Relaxed surfaces of TlSbP2S6 (P21)

Miller indices refer to the conventional cell with roughly a = 6.6 Å, b = 7.9 Å, c = 9.7 Å, beta = 91.5°. A slab's termination, or an adsorbate's site, needn't be the most stable one. Unless it was free, the lattice is the bulk crystal's, which may come from another functional.

A (10-1) slab (8 P, 24 S, 4 Sb and 4 Tl atoms), relaxed in r2SCAN:
40
Lattice="7.8986 0 0 0 11.6251 0 0 0 23.8005" pbc="T T F"
S 1.639 1.817 7.332
S 3.255 4.875 7.264
S 7.288 10.433 7.295
S 0.647 7.245 7.667
S 5.437 2.176 8.341
Tl 3.917 10.917 8.26
P 2.325 3.344 8.352
Sb 5.527 5.027 8.396
P 0.043 9.048 8.497
S 4.774 7.539 8.686
S 0.867 4.143 9.565
P 3.988 2.625 9.68
P 6.278 8.348 9.837
Sb 1.593 6.666 9.946
S 1.464 9.503 9.877
Tl 0.034 0.826 9.972
S 4.596 4.397 10.609
S 3.326 1.218 10.876
S 5.611 9.915 10.863
S 7.165 6.863 10.999
S 3.216 8.443 12.801
S 7.276 2.463 12.924
S 1.661 5.391 12.937
S 0.647 10.909 13.191
Tl 3.984 2.855 13.829
S 5.414 5.803 13.924
Sb 5.542 8.64 13.855
P 2.329 6.958 13.963
P 0.038 1.056 14.12
S 4.816 11.163 14.236
S 0.825 7.767 15.114
P 3.993 6.258 15.304
P 6.274 0.337 15.448
Sb 1.577 10.279 15.405
S 1.488 1.505 15.459
Tl 7.866 4.389 15.54
S 4.597 8.061 16.134
S 5.588 1.864 16.469
S 3.339 4.873 16.506
S 7.204 10.431 16.537

A (100) slab (8 P, 24 S, 4 Sb and 4 Tl atoms), relaxed in r2SCAN:
40
Lattice="7.8986 0 0 0 9.6961 0 0 0 28.6334" pbc="T T F"
S 1.543 2.335 7.239
S 5.419 1.978 8.295
P 2.291 2.959 8.927
S 3.246 4.82 8.907
Tl 0.189 0.037 8.996
P 3.935 1.58 9.621
Sb 5.53 4.219 9.848
S 3.27 9.451 9.86
S 0.861 2.91 10.422
S 0.646 6.518 10.602
S 4.557 2.543 11.383
S 4.791 6.2 11.618
S 7.274 9.356 12.089
Sb 1.612 4.727 12.2
P 0.05 7.52 12.307
P 6.274 6.197 13.012
S 7.179 4.323 13.148
Tl 3.965 9.202 13.093
S 1.477 7.16 13.696
S 1.713 2.111 13.852
S 5.662 6.9 14.781
S 5.426 1.85 14.938
S 3.23 4.688 15.486
Tl 0.016 9.504 15.541
P 2.325 2.813 15.621
P 3.999 1.491 16.327
Sb 5.562 4.283 16.433
S 3.325 9.351 16.544
S 0.841 2.811 17.015
S 0.608 6.468 17.251
S 4.595 2.493 18.031
S 4.81 6.101 18.211
Sb 1.581 4.792 18.785
S 7.219 9.256 18.773
P 7.884 7.431 19.012
Tl 4.139 8.974 19.637
S 7.195 4.191 19.726
P 6.24 6.052 19.706
S 1.469 7.032 20.338
S 5.492 6.676 21.395

A (10-2) slab (12 P, 36 S, 6 Sb and 6 Tl atoms), relaxed in r2SCAN:
60
Lattice="7.8986 0 0 0 16.2844 0 0 0 28.8553" pbc="T T F"
S 7.243 9.088 7.091
Tl 4.203 9.637 7.985
S 0.646 6.289 8.589
P 0.034 8.273 8.719
S 3.246 3.904 9.024
S 4.801 6.919 9.429
S 1.477 9.173 9.831
Sb 5.534 4.346 10.023
S 1.61 1.078 10.155
P 6.287 8.082 10.244
P 2.288 2.869 10.581
S 5.613 9.91 10.659
S 5.418 1.767 10.949
Sb 1.613 6.625 10.888
S 7.278 14.51 11.152
S 0.866 4.058 11.445
S 7.186 7.121 11.848
Tl 3.932 15.231 11.951
P 3.959 2.649 12.07
S 4.615 4.622 12.309
S 0.642 11.646 12.606
P 0.018 13.616 12.762
Tl 0.045 1.058 12.962
S 3.183 9.2 12.998
S 4.76 12.26 13.409
S 3.336 1.734 13.685
Sb 5.511 9.726 13.915
S 1.436 14.528 13.911
S 1.626 6.401 14.193
P 6.239 13.411 14.244
P 2.29 8.231 14.611
S 5.576 15.241 14.662
S 5.385 7.114 14.945
Sb 1.561 11.916 14.94
S 7.285 3.623 15.17
S 0.811 9.381 15.446
Tl 3.995 4.3 15.893
S 7.132 12.442 15.858
P 3.967 8.026 16.094
S 4.592 9.996 16.25
S 0.666 0.736 16.546
P 0.01 2.709 16.785
Tl 7.882 6.411 16.904
S 3.237 14.521 17.007
S 4.815 1.3 17.41
S 3.329 7.132 17.703
S 1.468 3.591 17.906
Sb 5.562 15.017 17.967
S 1.664 11.732 18.196
P 6.237 2.488 18.274
P 2.338 13.56 18.611
S 5.559 4.28 18.7
Sb 1.585 1.011 18.832
S 5.426 12.469 19.024
S 0.852 14.723 19.426
S 7.196 1.454 19.832
P 3.984 13.369 20.137
S 4.595 15.353 20.266
Tl 0.254 12.005 20.87
S 3.294 12.554 21.764

A (001) slab (8 P, 24 S, 4 Sb and 4 Tl atoms), relaxed in r2SCAN:
40
Lattice="6.6673 0 0 0 7.8986 0 0 0 33.6903" pbc="T T F"
S 2.335 3.296 7.173
Tl 1.402 0.245 7.571
P 2.025 3.977 8.971
S 0.635 5.42 9.323
S 6.218 1.655 9.525
S 3.686 4.578 10.061
S 2.683 0.841 10.32
P 1.264 2.325 10.297
Sb 2.027 5.551 11.689
S 5.414 7.15 11.811
S 1.054 3.222 12.155
Sb 4.503 1.586 12.256
S 3.8 4.769 13.657
P 5.225 6.227 13.676
S 2.815 0.639 13.909
S 0.281 5.601 14.443
S 5.877 1.453 14.627
P 4.478 0.007 14.97
Tl 5.16 3.963 16.676
S 4.219 7.268 16.805
S 1.95 3.319 16.885
Tl 1.009 0.014 17.014
P 1.691 3.956 18.721
S 0.292 5.402 19.063
S 5.888 1.652 19.248
S 3.354 4.589 19.781
S 2.369 0.82 20.033
P 0.944 2.278 20.014
Sb 1.666 5.535 21.434
S 5.115 7.172 21.536
S 0.755 3.201 21.879
Sb 4.142 1.602 22.001
S 3.486 4.79 23.371
P 4.905 6.274 23.393
S 2.483 0.629 23.63
S 6.618 5.604 24.166
S 5.534 1.471 24.367
P 4.144 0.027 24.719
Tl 4.767 4.194 26.12
S 3.834 7.245 26.517
